Relaxed surfaces of Dy5Zn3 (I4/mcm)

Miller indices refer to the conventional cell with roughly a = 7.6 Å, c = 14.0 Å. A slab's termination, or an adsorbate's site, needn't be the most stable one. Unless it was free, the lattice is the bulk crystal's, which may come from another functional.

A (001) slab (20 Dy and 12 Zn atoms), relaxed in r2SCAN:
32
Lattice="7.2656 0 0 0 7.2656 0 0 0 30.5807" pbc="T T F"
Zn 0 0 8.296
Dy 2.417 1.313 9.287
Dy 5.953 2.417 9.287
Dy 1.313 4.849 9.287
Dy 4.849 5.953 9.287
Dy 0 0 11.453
Zn 4.491 0.875 11.49
Zn 0.875 2.774 11.49
Zn 6.39 4.491 11.49
Zn 2.774 6.39 11.49
Dy 3.633 3.633 11.584
Dy 2.389 1.222 13.797
Dy 6.043 2.389 13.797
Dy 1.222 4.877 13.797
Dy 4.877 6.043 13.797
Zn 0 0 15.326
Zn 3.633 3.633 15.255
Dy 4.855 1.244 16.784
Dy 1.244 2.41 16.784
Dy 6.022 4.855 16.784
Dy 2.41 6.022 16.784
Dy 0 0 18.996
Zn 2.757 0.859 19.09
Zn 6.407 2.757 19.09
Dy 3.633 3.633 19.128
Zn 0.859 4.508 19.09
Zn 4.508 6.407 19.09
Dy 4.946 1.216 21.293
Dy 1.216 2.32 21.293
Dy 6.05 4.946 21.293
Dy 2.32 6.05 21.293
Zn 3.633 3.633 22.285

A (001) slab with H added as an adsorbate (20 Dy, 1 H and 12 Zn atoms), relaxed in r2SCAN with the first 17 atoms held:
33
Lattice="7.2656 0 0 0 7.2656 0 0 0 30.5807" pbc="T T F"
Zn 0 0 7.046
Dy 2.417 1.313 8.037
Dy 5.953 2.417 8.037
Dy 1.313 4.849 8.037
Dy 4.849 5.953 8.037
Dy 0 0 10.203
Zn 4.491 0.875 10.24
Zn 0.875 2.774 10.24
Zn 6.39 4.491 10.24
Zn 2.774 6.39 10.24
Dy 3.633 3.633 10.334
Dy 2.389 1.222 12.547
Dy 6.043 2.389 12.547
Dy 1.222 4.877 12.547
Dy 4.877 6.043 12.547
Zn 3.633 3.633 14.005
Zn 0 0 14.076
Dy 4.843 1.244 15.533
Dy 1.247 2.41 15.532
Dy 6.013 4.852 15.531
Dy 2.408 6.009 15.536
Dy 0.002 0.02 17.74
Zn 0.872 4.517 17.796
Zn 4.503 6.399 17.836
Zn 2.746 0.849 17.875
Zn 6.417 2.761 17.856
Dy 3.642 3.618 17.891
Dy 4.933 1.125 20.015
Dy 6.145 4.974 20.022
Dy 1.205 2.442 20.098
Dy 2.22 5.955 20.124
Zn 3.814 3.61 20.936
H 0.785 4.461 21.06

A (001) slab with H added as an adsorbate (20 Dy, 1 H and 12 Zn atoms), relaxed in r2SCAN with the first 17 atoms held:
33
Lattice="7.2656 0 0 0 7.2656 0 0 0 30.5807" pbc="T T F"
Zn 0 0 7.046
Dy 2.417 1.313 8.037
Dy 5.953 2.417 8.037
Dy 1.313 4.849 8.037
Dy 4.849 5.953 8.037
Dy 0 0 10.203
Zn 4.491 0.875 10.24
Zn 0.875 2.774 10.24
Zn 6.39 4.491 10.24
Zn 2.774 6.39 10.24
Dy 3.633 3.633 10.334
Dy 2.389 1.222 12.547
Dy 6.043 2.389 12.547
Dy 1.222 4.877 12.547
Dy 4.877 6.043 12.547
Zn 3.633 3.633 14.005
Zn 0 0 14.076
Dy 4.82 1.261 15.524
Dy 1.261 2.446 15.524
Dy 6.005 4.82 15.524
Dy 2.446 6.005 15.524
Dy 0 0 17.615
Zn 2.75 0.857 17.824
Zn 6.408 2.75 17.824
Zn 0.857 4.516 17.824
Zn 4.516 6.408 17.824
Dy 3.633 3.633 17.945
H 0 0 19.98
Dy 4.98 1.172 19.978
Dy 1.172 2.285 19.978
Dy 6.093 4.98 19.978
Dy 2.285 6.093 19.978
Zn 3.633 3.633 20.906
